Relaxed structures: Ba4Ir2O9

In Ba4Ir2O9, one O atom in 18 (6-fold site) was replaced by As or Se. All runs used one cell of 30 atoms, in which the atoms and the lattice relaxed.

Ba4Ir2O9 (P-3m1), spin-polarized, relaxed in HSE06:
{"group": "P-3m1", "cell": {"a": 5.836, "c": 8.02}, "sites": [["Ba", "1a", 0, 0, 0], ["Ba", "1b", 0, 0, 0.5], ["Ba", "2d", "1/3", "2/3", 0.7285], ["Ir", "2d", "1/3", "2/3", 0.1454], ["O", "3e", 0, 0.5, 0], ["O", "6i", 0.1794, 0.3587, 0.2784]]}

Se substituting for O (6-fold site) in Ba4Ir2O9 (P-3m1), 1 in 18, spin-polarized, relaxed in r2SCAN (doubtful):
30
Lattice="5.9281 -0.0597 -0.0474 -3.0199 5.3892 0.0537 -0.1229 0.1 15.2674" pbc="T T T"
Se 0.253 5.093 0.629
Ir 2.917 2.077 1.195
O 3.184 3.863 1.869
O 1.386 1.691 2.198
O 3.936 1.539 2.801
Ba -0.305 3.493 3.107
Ba 5.756 0.03 3.666
Ba 2.829 1.835 5.385
O 1.263 4.22 5.403
O -1.469 4.412 5.394
O -0.213 1.952 5.531
Ir -0.149 3.6 6.558
O 2.952 0.077 7.464
O 4.222 2.852 7.646
Ba 2.82 5.323 7.583
O 1.263 2.67 7.747
Ir 2.86 1.74 8.727
O 4.323 0.984 9.661
O 1.629 0.744 9.761
O 2.786 3.188 9.988
Ba -0.167 3.494 9.983
Ba 2.821 5.297 11.389
Ba 2.953 1.854 12.811
O -0.205 2.021 12.802
O 1.04 4.458 12.987
O -1.609 4.321 13.119
Ir -0.13 3.517 14.102
O 1.54 2.533 14.869
Ba 0.126 0.22 15.033
O -1.485 2.576 15.261

Se substituting for O (6-fold site) in Ba4Ir2O9 (P-3m1), 1 in 18, spin-polarized, relaxed in PBEsol:
30
Lattice="5.8249 -0.0379 -0.024 -2.9477 5.3666 0.0266 -0.0618 0.0567 15.1325" pbc="T T T"
Se 0.193 5.049 0.64
Ir 2.931 2.077 1.129
O 3.068 3.867 1.849
O 1.385 1.7 2.154
O 3.928 1.553 2.746
Ba -0.226 3.467 3.114
Ba 5.729 0.072 3.653
Ba 2.837 1.866 5.347
O 1.207 4.348 5.297
O -1.518 4.237 5.371
O -0.022 1.936 5.483
Ir -0.086 3.59 6.506
O 2.775 0.103 7.377
Ba 2.796 5.317 7.503
O 1.467 2.878 7.628
O -1.458 2.691 7.697
Ir 2.839 1.725 8.655
O 1.403 0.959 9.617
O 4.091 0.724 9.673
Ba -0.046 3.381 9.899
O 2.912 3.139 9.959
Ba 2.835 5.238 11.292
Ba 2.951 1.83 12.609
O -0.115 1.979 12.649
O 1.101 4.436 12.898
O -1.528 4.259 13.024
Ir -0.059 3.438 13.991
O 1.586 2.455 14.701
Ba 0.138 0.19 14.907
O -1.393 2.519 15.129

Se substituting for O (6-fold site) in Ba4Ir2O9 (P-3m1), 1 in 18, spin-polarized, relaxed in HSE06 (doubtful):
30
Lattice="5.9148 -0.047 -0.0454 -3.0011 5.4284 0.0614 -0.1178 0.1258 15.1934" pbc="T T T"
O -1.325 2.541 0.03
Se 0.298 5.191 0.609
Ir 2.862 2.109 1.234
O 3.149 3.88 1.871
O 1.352 1.647 2.206
O 3.9 1.577 2.811
Ba -0.332 3.488 3.025
Ba 5.718 0.049 3.64
O -1.432 4.483 5.333
Ba 2.838 1.841 5.388
O 1.274 4.182 5.416
O -0.262 1.976 5.492
Ir -0.146 3.642 6.495
O 2.976 0.107 7.401
Ba -3.023 5.459 7.592
O 1.318 2.586 7.712
O -1.614 3.071 7.654
Ir 2.863 1.779 8.715
O 4.373 1.121 9.538
O 1.682 0.74 9.753
Ba -0.13 3.563 9.924
O 2.736 3.252 9.951
Ba 2.826 5.375 11.358
O -0.216 2.042 12.765
Ba 2.942 1.955 12.806
O 1.029 4.461 12.92
O -1.628 4.343 13.058
Ir -0.142 3.554 14.035
O 1.524 2.579 14.839
Ba 0.163 0.255 14.961
